Relaxed point defects in ZnGaON (Pmc21)

Each is one defect in a periodic cell, named by the atoms that it adds and removes. Nearby atoms may have rearranged, and its site needn't be the most stable one. Unless it was free, the lattice is the bulk crystal's, which may come from another functional.

One interstitial N atom (Ga16N17O16Zn16, charge +3), loosely relaxed in r2SCAN:
65
Lattice="-6.406 5.5924 5.1996 -6.406 5.5924 -5.1996 -6.406 -5.5924 5.1996" pbc="T T T"
O -8.028 3.631 -3.333
O -4.77 3.62 -3.343
Zn -9.601 4.731 -2.57
Zn -6.393 4.152 -2.423
O -11.213 1.952 -0.74
O -8.017 1.954 -0.726
O -4.8 1.958 -0.737
O -11.204 7.531 -0.744
N -9.615 4.569 -0.618
N -6.413 4.573 -0.559
Ga -11.221 3.763 -0.072
Ga -11.199 9.332 -0.076
Zn -9.617 0.872 -0.014
Zn -6.409 0.885 -0.029
Zn -3.203 0.874 -0.031
Ga -8.046 3.742 -0.025
Ga -4.772 3.746 -0.032
Zn -9.65 6.421 0.008
Zn -12.81 6.453 0.017
N -13.129 1.031 1.543
O -8.007 -1.903 1.871
O -4.801 -1.903 1.893
N -6.398 0.973 1.936
O -8.022 3.629 1.891
O -4.785 3.628 1.885
O -14.403 3.684 1.862
O -11.23 3.658 1.881
N -9.598 6.609 1.948
N -9.548 1.013 1.962
N -3.248 0.997 1.951
N -12.814 6.637 1.978
N -12.379 0.665 2.309
Ga -7.92 1.819 2.543
Ga -4.872 1.816 2.539
Zn -6.405 4.668 2.543
Ga -11.185 7.38 2.54
Zn -9.606 -0.857 2.614
Zn -6.404 -0.858 2.632
Zn -12.808 4.776 2.614
Zn -9.553 4.794 2.625
Ga -14.435 7.39 2.551
Ga -14.871 2.138 2.711
Ga -10.719 2.143 2.776
O -8.053 -3.611 4.414
O -8.014 1.936 4.464
O -14.389 1.972 4.482
O -11.204 1.989 4.544
Zn -6.443 -4.733 4.557
N -9.617 -1.002 4.571
N -6.406 -1.005 4.592
N -6.409 4.54 4.564
N -16.013 4.578 4.58
N -12.809 4.605 4.563
N -9.609 4.576 4.576
Ga -8.01 -1.812 5.103
Ga -8.018 3.736 5.131
Zn -9.56 0.829 5.243
Zn -12.804 0.86 5.233
Ga -14.392 3.826 5.17
Ga -11.228 3.841 5.195
N -12.816 1.016 7.234
N -9.623 1.027 7.177
Ga -14.445 1.895 7.668
Ga -11.193 1.89 7.692
Zn -9.668 -0.795 7.83

One interstitial N atom (Ga16N17O16Zn16, charge -1), loosely relaxed in r2SCAN:
65
Lattice="-6.406 5.5924 5.1996 -6.406 5.5924 -5.1996 -6.406 -5.5924 5.1996" pbc="T T T"
O -4.839 3.601 -3.307
Zn -6.474 4.712 -2.669
O -8.048 1.937 -0.826
O -11.221 1.973 -0.761
O -11.261 7.555 -0.757
O -4.843 1.932 -0.744
N -9.65 4.594 -0.737
N -6.446 4.565 -0.667
Ga -4.851 3.748 -0.079
Ga -11.232 3.784 -0.112
Ga -8.061 3.753 -0.093
Zn -9.627 0.856 -0.035
Zn -6.467 0.866 -0.044
Zn -3.226 0.858 -0.004
Zn -9.655 6.432 -0.034
Ga -11.163 9.345 -0.023
Zn -12.82 0.952 0.074
N -8.464 3.486 1.738
O -14.437 9.239 1.733
O -4.812 -1.896 1.817
O -11.353 3.618 1.806
O -14.443 3.656 1.839
O -4.748 3.671 1.842
O -8.033 -1.959 1.855
N -9.741 0.871 1.941
N -6.475 0.994 1.924
N -12.843 6.589 1.936
N -9.647 6.626 1.937
N -12.893 1.033 2.029
N -3.272 1.06 1.955
Ga -14.437 7.465 2.443
Zn -3.181 -0.84 2.499
Ga -8.132 1.729 2.489
Ga -11.26 1.825 2.514
Ga -14.488 1.861 2.541
Ga -4.901 1.869 2.504
Zn -9.74 4.74 2.536
Ga -11.254 7.401 2.528
Zn -9.669 -0.941 2.614
Zn -6.425 -0.86 2.56
Zn -12.867 4.73 2.58
Zn -15.991 4.751 2.59
O -7.405 3.697 2.749
Zn -6.054 5 2.765
O -8.026 -3.65 4.443
O -11.232 1.955 4.446
N -6.443 -1.018 4.526
O -14.453 1.94 4.474
O -8.084 1.851 4.463
N -12.815 4.574 4.545
N -9.619 4.611 4.52
N -9.646 -1.041 4.572
N -15.984 4.56 4.553
N -6.279 4.698 4.729
Ga -7.943 3.766 4.849
Ga -8.034 -1.839 5.109
Ga -14.397 3.747 5.129
Ga -11.197 3.772 5.086
Zn -12.839 0.841 5.164
Zn -9.661 0.835 5.187
Zn -6.452 0.855 5.163
N -12.795 1.114 7.122
N -9.643 1.022 7.151
Ga -14.439 1.818 7.709
Ga -11.198 1.921 7.704

One interstitial N atom (Ga16N17O16Zn16, charge -3), loosely relaxed in r2SCAN:
65
Lattice="-6.406 5.5924 5.1996 -6.406 5.5924 -5.1996 -6.406 -5.5924 5.1996" pbc="T T T"
O -7.998 3.727 -3.383
O -4.807 3.625 -3.339
Zn -6.397 4.761 -2.551
O -11.335 1.927 -0.991
O -7.878 1.93 -0.993
O -4.838 1.876 -0.752
N -9.605 4.669 -0.707
O -11.173 7.567 -0.748
N -6.488 4.481 -0.593
Zn -9.605 0.867 -0.184
Ga -11.203 9.364 -0.071
Zn -12.728 0.913 0.004
Zn -6.487 0.914 0.005
Zn -3.2 0.888 -0.015
Ga -11.025 3.598 0.026
Ga -8.184 3.599 0.027
Ga -4.877 3.682 -0.022
Zn -9.608 6.456 0.001
N -9.606 2.36 0.935
O -4.811 -1.866 1.817
O -8.003 -1.968 1.86
N -3.201 1.074 1.946
O -14.392 3.651 1.922
O -4.821 3.652 1.922
N -12.799 6.626 1.87
N -12.741 1.048 1.974
N -6.476 1.049 1.975
O -11.347 3.819 2.019
O -7.868 3.821 2.023
N -9.607 6.627 1.971
Ga -14.404 7.474 2.344
Ga -11.041 1.899 2.444
Ga -8.177 1.899 2.444
Ga -14.373 1.839 2.531
Ga -4.842 1.839 2.53
Ga -11.231 7.404 2.52
Zn -3.201 -0.817 2.559
Zn -9.608 4.733 2.59
Zn -12.876 4.833 2.647
Zn -6.335 4.832 2.648
Zn -6.412 -0.829 2.65
Zn -9.608 -1.077 2.756
N -9.609 0.792 2.993
O -7.969 -3.715 4.447
O -14.447 1.974 4.453
O -11.408 2.051 4.497
O -7.809 2.051 4.5
N -16.012 4.597 4.529
N -6.317 -1.111 4.607
N -9.607 4.604 4.569
N -12.859 4.653 4.606
N -6.353 4.651 4.606
N -9.606 -1.284 4.749
Zn -9.609 0.822 4.975
Zn -12.834 0.804 5.118
Zn -6.38 0.806 5.117
Ga -14.415 3.772 5.128
Ga -11.245 3.806 5.079
Ga -7.968 3.807 5.079
Ga -7.928 -1.909 5.178
N -9.607 1.033 6.989
N -12.82 1.034 7.071
Ga -11.215 1.882 7.545
Zn -9.605 -0.829 7.706
Ga -14.388 1.812 7.719

One interstitial N atom (Ga16N17O16Zn16, charge +2, atomic moments summing to 0.7 μB), loosely relaxed in r2SCAN:
65
Lattice="-6.406 5.5924 5.1996 -6.406 5.5924 -5.1996 -6.406 -5.5924 5.1996" pbc="T T T"
O -4.849 3.618 -3.345
O -8.005 3.715 -3.305
Zn -9.61 4.77 -2.56
Zn -6.386 4.773 -2.585
O -11.196 1.979 -0.722
O -8.017 1.981 -0.725
O -4.812 1.974 -0.723
O -11.221 7.542 -0.736
N -9.608 4.613 -0.6
N -6.4 4.607 -0.63
Zn -9.605 0.822 -0.513
Ga -11.209 3.803 -0.067
Ga -8.004 3.806 -0.071
Ga -11.231 9.339 -0.073
Zn -12.799 0.898 0.003
Zn -6.419 0.9 0.01
Zn -3.203 0.903 -0.005
Ga -4.826 3.775 -0.048
Zn -12.791 6.455 0.023
Zn -9.608 6.485 0.015
N -9.533 0.399 1.654
O -7.967 -1.979 1.856
O -4.808 -1.876 1.896
O -14.404 3.656 1.868
O -4.809 3.656 1.87
O -11.233 3.755 1.879
O -7.977 3.77 1.876
N -3.2 1.02 1.96
N -12.813 1.051 1.975
N -6.399 1.056 1.982
N -12.833 6.633 1.975
N -9.608 6.66 1.981
N -9.605 1.481 2.197
Ga -14.446 1.846 2.537
Ga -4.765 1.846 2.538
Ga -14.393 7.506 2.51
Zn -6.431 -0.817 2.616
Zn -12.87 4.8 2.629
Zn -9.608 4.803 2.618
Zn -6.337 4.807 2.627
Ga -11.236 7.401 2.553
Zn -9.614 -1.33 2.703
Ga -11.477 2.095 2.685
Ga -7.727 2.117 2.685
O -8 -3.619 4.478
O -14.4 1.951 4.462
O -11.216 2.008 4.536
O -8.002 2.01 4.533
N -16.016 4.507 4.514
N -9.609 -0.975 4.595
N -6.407 -0.989 4.572
N -12.818 4.617 4.59
N -9.61 4.62 4.575
N -6.401 4.614 4.586
Ga -7.985 -1.817 5.149
Ga -14.394 3.747 5.129
Zn -12.832 0.864 5.225
Zn -9.608 0.896 5.236
Ga -11.206 3.848 5.186
Ga -8.014 3.848 5.186
N -12.788 1.045 7.176
N -9.608 1.049 7.233
Zn -9.607 -0.888 7.725
Ga -11.227 1.916 7.711
Ga -14.386 1.809 7.753

One interstitial N atom (Ga16N17O16Zn16, charge -2, atomic moments summing to 0.8 μB), loosely relaxed in r2SCAN:
65
Lattice="-6.406 5.5924 5.1996 -6.406 5.5924 -5.1996 -6.406 -5.5924 5.1996" pbc="T T T"
O -8.005 3.725 -3.373
O -4.815 3.618 -3.348
Zn -9.607 4.756 -2.594
Zn -6.4 4.763 -2.568
O -11.318 1.946 -0.947
O -7.895 1.947 -0.948
O -4.817 1.906 -0.744
O -11.181 7.553 -0.749
N -6.464 4.512 -0.609
N -9.606 4.611 -0.646
Zn -9.606 0.848 -0.202
Ga -11.207 9.353 -0.079
Zn -12.749 0.906 -0.001
Zn -6.465 0.906 -0.002
Zn -3.201 0.87 -0.003
Ga -11.097 3.626 0.032
Ga -8.115 3.626 0.033
Ga -4.86 3.714 -0.038
Zn -9.608 6.445 0.002
N -9.607 2.245 1.047
O -4.804 -1.868 1.826
O -7.994 -1.974 1.85
O -14.414 3.652 1.897
O -4.801 3.652 1.897
N -12.81 6.631 1.889
N -12.757 1.049 1.97
N -6.457 1.048 1.969
N -3.201 1.043 1.965
O -11.358 3.818 1.988
O -7.856 3.819 1.989
N -9.606 6.627 1.971
Ga -14.409 7.479 2.375
Ga -14.385 1.843 2.526
Ga -4.83 1.842 2.525
Ga -11.095 1.9 2.47
Ga -8.118 1.901 2.47
Ga -11.23 7.4 2.524
Zn -6.408 -0.83 2.631
Zn -9.607 4.724 2.571
Zn -12.889 4.823 2.639
Zn -6.324 4.824 2.64
Zn -9.607 -1.109 2.687
N -9.606 0.764 2.899
O -7.991 -3.687 4.456
O -14.441 1.96 4.451
O -11.352 2.043 4.491
O -7.862 2.043 4.491
N -16.012 4.581 4.527
N -6.343 -1.08 4.59
N -12.851 4.639 4.597
N -9.606 4.601 4.553
N -6.36 4.64 4.597
N -9.607 -1.187 4.688
Zn -9.607 0.858 4.96
Zn -12.828 0.821 5.134
Zn -6.387 0.821 5.135
Ga -14.411 3.761 5.121
Ga -11.235 3.811 5.094
Ga -7.977 3.812 5.094
Ga -7.947 -1.878 5.161
N -9.607 1.045 6.999
N -12.81 1.039 7.087
Ga -11.211 1.887 7.576
Zn -9.607 -0.81 7.714
Ga -14.389 1.808 7.724

One interstitial Zn atom (Ga16N16O16Zn17, charge +2), loosely relaxed in r2SCAN:
65
Lattice="-6.406 5.5924 5.1996 -6.406 5.5924 -5.1996 -6.406 -5.5924 5.1996" pbc="T T T"
O -4.816 3.668 -3.351
O -8.007 3.668 -3.323
Zn -9.594 4.738 -2.591
Zn -6.418 4.737 -2.592
O -11.291 2.001 -0.764
O -4.719 2.001 -0.765
O -11.219 7.552 -0.755
O -8.006 1.947 -0.714
N -9.616 4.558 -0.63
N -6.397 4.558 -0.631
Zn -9.77 0.975 -0.181
Zn -6.241 0.98 -0.181
Ga -8.006 3.774 -0.061
Ga -11.212 9.364 -0.08
Zn -3.17 0.866 -0.022
Ga -11.215 3.787 -0.027
Ga -4.798 3.787 -0.029
Zn -9.642 6.421 -0.015
Zn -12.809 6.492 0.051
Zn -8.003 -0.023 1.082
O -8.007 -1.919 1.816
O -4.791 -1.922 1.848
N -12.786 1 1.942
N -9.542 1.015 1.944
N -6.468 1.016 1.943
N -3.226 1.001 1.943
O -14.414 3.641 1.885
O -11.199 3.645 1.895
O -4.813 3.646 1.893
O -8.008 3.711 1.875
N -9.601 6.641 1.939
N -12.805 6.62 2.022
Ga -14.411 1.797 2.453
Ga -11.205 1.835 2.519
Ga -4.807 1.836 2.52
Ga -14.412 7.458 2.536
Ga -11.191 7.458 2.497
Ga -8.006 1.999 2.644
Zn -16.011 4.736 2.6
Zn -12.815 4.734 2.601
Zn -9.615 4.788 2.602
Zn -6.399 4.787 2.6
Zn -9.771 -0.879 2.714
Zn -6.242 -0.878 2.716
O -14.413 1.822 4.39
O -11.201 1.961 4.444
O -8.006 -3.61 4.452
O -8.007 1.979 4.524
N -9.61 -0.968 4.631
N -6.403 -0.969 4.632
N -15.969 4.597 4.614
N -12.859 4.599 4.616
N -9.611 4.592 4.56
N -6.401 4.593 4.558
Ga -14.414 3.55 4.985
Ga -8.007 -1.811 5.146
Ga -11.208 3.773 5.119
Zn -6.436 -4.726 5.177
Zn -12.779 0.828 5.183
Ga -8.005 3.803 5.159
Zn -9.611 0.9 5.25
N -12.817 1.049 7.138
N -9.614 1.029 7.222
Ga -14.412 1.853 7.724
Ga -11.229 1.867 7.696

One interstitial Ga atom (Ga17N16O16Zn16, charge +3), loosely relaxed in r2SCAN:
65
Lattice="-6.406 5.5924 5.1996 -6.406 5.5924 -5.1996 -6.406 -5.5924 5.1996" pbc="T T T"
O -8.007 3.645 -3.321
O -4.813 3.659 -3.347
Zn -9.589 4.712 -2.584
Zn -6.425 4.713 -2.584
O -11.332 2.004 -0.769
O -4.68 2.004 -0.769
O -11.219 7.547 -0.766
O -8.007 1.903 -0.682
N -9.616 4.519 -0.624
N -6.395 4.52 -0.624
Zn -9.818 1.012 -0.224
Zn -6.194 1.013 -0.219
Ga -11.206 9.357 -0.068
Zn -3.157 0.845 -0.027
Ga -11.223 3.78 -0.007
Ga -8.005 3.754 -0.04
Ga -4.792 3.778 -0.005
Zn -9.653 6.382 -0.018
Zn -12.808 6.491 0.074
Ga -8.008 -0.064 0.978
O -8.004 -1.862 1.805
O -4.794 -1.934 1.85
N -12.775 0.969 1.936
N -9.491 0.951 1.907
N -6.522 0.951 1.908
N -3.238 0.969 1.936
O -14.412 3.614 1.91
O -11.199 3.625 1.914
O -4.814 3.623 1.917
O -8.008 3.684 1.892
N -9.591 6.641 1.928
N -12.799 6.606 2.052
Ga -14.412 1.752 2.431
Ga -11.198 1.809 2.509
Ga -4.815 1.807 2.511
Ga -14.411 7.445 2.545
Ga -11.178 7.452 2.493
Zn -16.002 4.718 2.614
Zn -12.823 4.72 2.613
Zn -9.607 4.785 2.602
Zn -6.406 4.784 2.602
Ga -8.007 1.98 2.663
Zn -9.793 -0.902 2.755
Zn -6.225 -0.907 2.751
O -14.413 1.752 4.372
O -11.2 1.954 4.432
O -8.007 -3.608 4.452
O -8.008 1.962 4.532
N -9.619 4.576 4.556
N -6.393 4.576 4.556
N -9.61 -0.966 4.661
N -6.404 -0.966 4.657
N -15.915 4.605 4.67
N -12.908 4.607 4.668
Ga -14.41 3.452 4.956
Ga -11.213 3.764 5.13
Zn -6.45 -4.747 5.172
Ga -8.006 -1.815 5.165
Zn -12.765 0.789 5.182
Ga -8.006 3.791 5.16
Zn -9.613 0.899 5.275
N -12.827 1.049 7.128
N -9.619 1.013 7.253
Ga -14.412 1.851 7.73
Ga -11.24 1.86 7.692

One interstitial Ga atom (Ga17N16O16Zn16, charge +1), loosely relaxed in r2SCAN:
65
Lattice="-6.406 5.5924 5.1996 -6.406 5.5924 -5.1996 -6.406 -5.5924 5.1996" pbc="T T T"
O -4.802 3.724 -3.354
O -8.012 3.562 -3.281
Zn -9.607 4.68 -2.597
Zn -6.437 4.669 -2.635
O -11.234 1.852 -0.794
O -7.981 1.852 -0.792
O -4.799 1.97 -0.707
N -6.347 4.614 -0.687
O -11.202 7.523 -0.682
N -9.607 4.447 -0.495
Ga -11.349 3.661 -0.24
Ga -7.866 3.661 -0.238
Ga -4.782 3.785 -0.055
Ga -11.211 9.348 -0.084
Zn -6.365 0.823 -0.018
Zn -9.608 0.852 -0.029
Zn -12.773 6.44 0.024
Zn -9.608 6.383 0.067
Zn -3.202 1.023 0.219
O -11.633 3.362 1.634
O -7.583 3.365 1.637
O -8.005 -1.867 1.846
Ga -9.609 3.548 1.817
O -4.797 -2.029 1.917
N -9.607 1.232 1.941
O -14.452 3.633 1.869
O -4.762 3.633 1.868
N -12.912 0.9 1.951
N -6.303 0.904 1.951
N -12.769 6.586 1.98
N -9.605 6.818 2
N -3.2 1.003 2.155
Ga -14.415 7.33 2.493
Ga -11.244 7.537 2.549
Zn -6.37 -0.919 2.564
Zn -9.607 -0.803 2.551
Ga -11.37 1.701 2.579
Ga -7.845 1.703 2.58
Ga -14.411 1.843 2.589
Ga -4.802 1.843 2.589
Zn -16.013 4.7 2.613
Zn -12.793 4.699 2.574
Zn -6.419 4.699 2.575
Zn -9.604 5.307 3.163
O -8.009 -3.621 4.493
N -9.606 -0.994 4.512
N -6.461 -0.977 4.511
O -14.418 1.93 4.517
O -11.22 1.941 4.47
O -7.994 1.944 4.472
N -12.788 4.544 4.544
N -6.423 4.544 4.545
N -16.011 4.58 4.584
N -9.606 4.689 4.96
Ga -8.025 -1.806 5.146
Ga -14.406 3.755 5.116
Zn -6.443 -4.768 5.181
Zn -12.847 0.846 5.224
Zn -9.607 0.857 5.168
Ga -11.214 3.74 5.185
Ga -7.997 3.742 5.187
N -9.606 0.948 7.127
N -12.85 0.993 7.179
Ga -11.205 1.738 7.691
Ga -14.373 1.947 7.748

One interstitial Ga atom (Ga17N16O16Zn16, charge +2, atomic moments summing to 0.8 μB), relaxed in r2SCAN:
65
Lattice="-6.406 5.5924 5.1996 -6.406 5.5924 -5.1996 -6.406 -5.5924 5.1996" pbc="T T T"
O -4.835 3.65 -3.354
O -8.007 3.666 -3.323
Zn -9.58 4.731 -2.589
Zn -6.43 4.731 -2.589
O -11.244 1.963 -0.751
O -8.005 1.99 -0.763
O -4.769 1.962 -0.751
O -11.236 7.516 -0.746
N -9.616 4.572 -0.628
N -6.396 4.571 -0.628
Zn -9.698 0.913 -0.239
Zn -6.315 0.912 -0.236
Ga -8.007 3.783 -0.073
Ga -11.233 9.332 -0.093
Zn -3.188 0.853 -0.019
Ga -11.184 3.749 -0.017
Ga -4.829 3.749 -0.016
Zn -9.635 6.432 -0.009
Zn -12.805 6.455 0.051
Ga -8.007 -0.026 1.232
O -4.772 -1.942 1.845
O -8.006 -1.885 1.854
N -12.786 0.993 1.946
N -3.226 0.992 1.946
O -14.413 3.62 1.88
O -11.159 3.612 1.89
O -4.855 3.612 1.891
O -8.007 3.707 1.872
N -9.599 6.645 1.947
N -9.524 0.985 2.003
N -6.489 0.985 2.003
N -12.806 6.603 2.014
Ga -14.412 1.785 2.468
Ga -11.211 1.819 2.536
Ga -4.801 1.818 2.535
Zn -12.794 4.706 2.546
Ga -11.199 7.437 2.505
Ga -14.411 7.451 2.509
Zn -9.612 4.788 2.604
Zn -6.401 4.788 2.604
Ga -8.006 2.04 2.703
Zn -9.844 -0.92 2.769
Zn -6.168 -0.92 2.768
O -14.413 1.844 4.405
O -8.006 -3.645 4.458
O -11.184 1.923 4.454
N -16.024 4.537 4.538
N -12.8 4.536 4.536
O -8.007 1.974 4.565
N -9.605 4.582 4.558
N -6.408 4.583 4.558
N -9.62 -1.019 4.666
N -6.393 -1.018 4.666
Ga -14.412 3.614 4.918
Ga -11.186 3.739 5.106
Zn -6.419 -4.739 5.182
Ga -8.006 -1.857 5.151
Zn -12.785 0.839 5.19
Ga -8.007 3.812 5.172
Zn -9.614 0.862 5.251
N -12.818 1.053 7.146
N -9.611 1.011 7.214
Zn -9.625 -0.886 7.748
Ga -14.412 1.847 7.733
Ga -11.219 1.845 7.703

O in place of one Zn atom (Ga16N16O17Zn15, charge -2), loosely relaxed in r2SCAN:
64
Lattice="-6.406 5.5924 5.1996 -6.406 5.5924 -5.1996 -6.406 -5.5924 5.1996" pbc="T T T"
O -6.513 5.43 -4.826
Zn -6.409 4.811 -2.817
Zn -9.573 4.763 -2.594
O -11.114 2.05 -0.846
O -11.211 7.488 -0.766
O -8.027 1.913 -0.715
O -4.775 1.917 -0.716
N -6.403 4.48 -0.712
N -9.589 4.595 -0.628
Ga -11.207 3.749 -0.111
Ga -7.988 3.746 -0.09
Ga -4.817 3.747 -0.09
Ga -11.146 9.282 -0.076
Zn -9.772 0.901 -0.012
Zn -6.398 0.884 -0.02
Zn -2.994 0.895 -0.01
Zn -9.618 6.439 0.022
Zn -12.811 6.466 0.013
O -14.426 3.68 1.837
O -11.194 3.681 1.839
O -11.159 9.204 1.838
O -8.01 -1.879 1.863
O -4.799 -1.884 1.866
O -7.998 3.662 1.863
O -4.81 3.656 1.865
O -14.472 9.184 1.851
N -9.622 1.047 1.957
N -6.405 1.023 1.953
N -3.181 1.041 1.956
N -12.808 6.621 1.986
N -9.607 6.61 1.973
Ga -8.007 1.848 2.509
Ga -4.799 1.839 2.499
Zn -9.639 -0.824 2.605
Zn -6.404 -0.839 2.608
Ga -14.441 1.903 2.595
Ga -11.177 1.904 2.596
Zn -12.807 4.727 2.577
Zn -9.585 4.75 2.593
Zn -6.404 4.856 2.598
Ga -14.427 7.412 2.565
Ga -11.194 7.425 2.565
N -12.81 1.13 2.758
O -8.103 -3.522 4.34
O -8.002 1.899 4.443
O -14.618 2.068 4.543
O -11.001 2.067 4.545
N -6.393 4.354 4.515
N -9.627 -0.989 4.57
N -6.401 -0.979 4.573
N -16.034 4.631 4.567
N -12.804 4.596 4.554
N -9.575 4.631 4.563
Zn -12.806 0.892 4.891
Ga -8.007 -1.832 5.086
Ga -8.05 3.709 5.139
Ga -14.428 3.833 5.146
Ga -11.179 3.832 5.147
Zn -9.593 0.852 5.227
N -12.812 1.055 6.995
N -9.612 1.008 7.18
Ga -14.391 1.865 7.685
Ga -11.232 1.859 7.692
Zn -9.628 -0.851 7.795

O in place of one Zn atom (Ga16N16O17Zn15, charge -1, atomic moments summing to 0.8 μB), loosely relaxed in r2SCAN:
64
Lattice="-6.406 5.5924 5.1996 -6.406 5.5924 -5.1996 -6.406 -5.5924 5.1996" pbc="T T T"
O -8.014 3.639 -3.327
O -4.794 3.639 -3.327
Zn -9.608 4.748 -2.584
Zn -6.404 4.722 -2.577
O -11.003 2.1 -0.809
O -7.993 1.951 -0.717
O -4.814 1.951 -0.718
O -11.207 7.522 -0.736
N -9.586 4.636 -0.614
N -6.403 4.564 -0.589
Ga -11.201 3.782 -0.082
Ga -8.016 3.759 -0.064
Ga -4.79 3.759 -0.065
Zn -9.715 0.886 0
Zn -6.404 0.883 0.004
Zn -3.092 0.887 0
Zn -12.81 6.457 0.018
Zn -9.569 6.482 0.012
Ga -11.127 9.298 -0.042
O -8.005 -1.916 1.854
O -4.805 -1.915 1.853
O -14.417 3.665 1.862
O -11.205 3.666 1.861
O -8.006 3.652 1.886
O -4.803 3.651 1.885
N -9.61 1.023 1.972
N -6.404 1.027 1.978
N -3.198 1.023 1.972
N -12.81 6.624 1.984
N -9.601 6.618 1.971
N -12.81 0.98 2.15
Ga -14.393 1.836 2.506
Ga -11.227 1.836 2.506
Ga -8.014 1.831 2.527
Ga -4.794 1.831 2.526
Zn -6.404 4.753 2.536
Zn -6.405 -0.852 2.603
Zn -9.607 -0.844 2.616
Zn -12.811 4.735 2.59
Zn -9.613 4.749 2.595
Ga -14.423 7.422 2.563
Ga -11.197 7.422 2.562
O -8.21 -3.492 4.39
O -8.008 1.93 4.464
O -14.429 1.994 4.475
O -11.191 1.995 4.474
N -9.626 -0.956 4.586
N -6.404 -0.983 4.572
N -6.404 4.406 4.575
N -16.01 4.604 4.569
N -12.81 4.611 4.563
N -9.609 4.604 4.569
Ga -8.012 -1.811 5.118
Zn -12.809 0.886 5.15
Ga -14.403 3.789 5.132
Ga -11.217 3.791 5.131
Zn -9.645 0.89 5.212
Ga -8.087 3.705 5.158
N -12.809 1.031 7.154
N -9.613 1.026 7.17
Zn -9.603 -0.843 7.794
Ga -14.402 1.859 7.767
Ga -11.217 1.861 7.767
O -12.81 0.153 10.177

O in place of one Zn atom (Ga16N16O17Zn15, charge +1, atomic moments summing to 0.9 μB), loosely relaxed in r2SCAN:
64
Lattice="-6.406 5.5924 5.1996 -6.406 5.5924 -5.1996 -6.406 -5.5924 5.1996" pbc="T T T"
O -8.05 3.625 -3.281
O -4.758 3.625 -3.281
Zn -6.405 4.552 -2.533
O -10.992 2.05 -0.786
O -7.97 1.971 -0.718
O -4.839 1.971 -0.718
O -11.252 7.632 -0.727
N -9.597 4.636 -0.602
N -6.405 4.599 -0.604
Ga -11.209 3.769 -0.109
Zn -9.593 0.885 -0.037
Zn -6.404 0.864 0.007
Zn -3.214 0.884 -0.038
Ga -8.009 3.779 -0.044
Ga -4.8 3.779 -0.044
Zn -12.811 6.454 0.002
Zn -9.591 6.504 -0.021
Ga -11.103 9.367 0.033
O -12.81 0.509 0.274
N -12.81 0.711 1.719
O -8.006 -1.949 1.813
O -14.376 3.6 1.832
O -11.244 3.601 1.833
O -7.96 3.687 1.92
O -4.849 3.687 1.92
N -9.604 6.607 1.94
N -9.568 0.988 1.951
N -6.403 1.019 1.977
N -3.238 0.987 1.95
N -12.81 6.614 1.968
Ga -14.444 1.805 2.42
Ga -11.175 1.806 2.419
Ga -7.988 1.863 2.536
Ga -4.818 1.863 2.536
Zn -9.553 -0.87 2.629
Zn -6.404 -0.869 2.56
Zn -3.256 -0.87 2.629
Zn -12.81 4.734 2.571
Zn -9.615 4.737 2.561
Ga -14.422 7.393 2.562
Ga -11.198 7.394 2.562
Zn -6.405 4.822 2.707
O -14.351 1.929 4.345
O -11.268 1.927 4.344
O -8.222 -3.542 4.414
N -6.402 -0.989 4.537
O -7.964 2.04 4.473
N -15.989 4.591 4.537
N -12.809 4.598 4.538
N -9.631 4.59 4.537
N -9.617 -0.957 4.598
N -6.404 4.77 4.919
Ga -8.003 -1.822 5.09
Ga -14.386 3.741 5.085
Ga -11.234 3.74 5.085
Zn -12.81 0.86 5.247
Zn -9.623 0.911 5.179
Ga -8.11 3.775 5.233
O -11.209 3.641 7.013
N -9.61 1.013 7.14
N -12.811 1.042 7.21
Zn -9.599 -0.857 7.761
Ga -14.425 1.858 7.771
Ga -11.196 1.855 7.771

O in place of one Ga atom (Ga15N16O17Zn16, charge +1), loosely relaxed in r2SCAN:
64
Lattice="-6.406 5.5924 5.1996 -6.406 5.5924 -5.1996 -6.406 -5.5924 5.1996" pbc="T T T"
O -7.987 3.672 -3.331
Zn -6.352 4.597 -2.585
O -11.209 7.518 -0.755
O -8.06 1.941 -0.682
O -4.804 1.948 -0.715
O -11.21 1.994 -0.74
N -9.593 4.62 -0.669
N -6.412 4.574 -0.635
Zn -9.687 0.859 -0.147
Ga -11.21 3.846 -0.067
Ga -8.037 3.774 -0.073
Ga -4.805 3.754 -0.056
Ga -11.212 9.305 -0.085
Zn -6.416 0.858 0.004
Zn -3.191 0.857 0.006
Zn -9.584 6.464 0.01
O -11.207 3.901 1.771
O -11.212 9.192 1.846
O -8.03 -1.917 1.866
O -4.803 -1.9 1.875
O -14.364 3.642 1.855
O -8.056 3.641 1.858
O -4.802 3.639 1.867
N -12.407 0.954 1.985
N -10.029 0.953 1.986
N -6.497 1.05 1.973
N -3.105 1.051 1.975
N -12.832 6.643 1.978
N -9.586 6.644 1.978
O -11.213 1.544 2.333
Ga -4.801 1.824 2.521
Ga -11.209 7.386 2.545
Zn -9.665 -0.997 2.615
Zn -6.408 -0.839 2.578
Zn -3.199 -0.837 2.58
Ga -14.299 1.893 2.562
Ga -8.108 1.894 2.565
Zn -15.989 4.712 2.606
Zn -12.748 4.748 2.596
Zn -9.669 4.75 2.597
Zn -6.425 4.713 2.604
Ga -14.421 7.44 2.555
O -7.956 -3.649 4.518
N -6.418 -0.971 4.529
O -14.36 1.947 4.456
O -8.061 1.948 4.457
N -9.602 -1.019 4.565
N -16.013 4.56 4.595
N -12.803 4.598 4.57
N -9.618 4.597 4.571
N -6.408 4.561 4.592
O -11.21 1.896 4.762
Zn -6.33 -4.733 5.052
Ga -7.975 -1.815 5.125
Ga -11.211 3.715 5.098
Ga -14.381 3.762 5.127
Ga -8.037 3.764 5.129
Zn -12.773 0.857 5.233
Zn -9.648 0.856 5.233
Zn -6.427 0.871 5.21
N -12.82 1.001 7.224
N -9.601 1 7.224
Ga -11.211 1.875 7.682
Ga -14.404 1.851 7.755
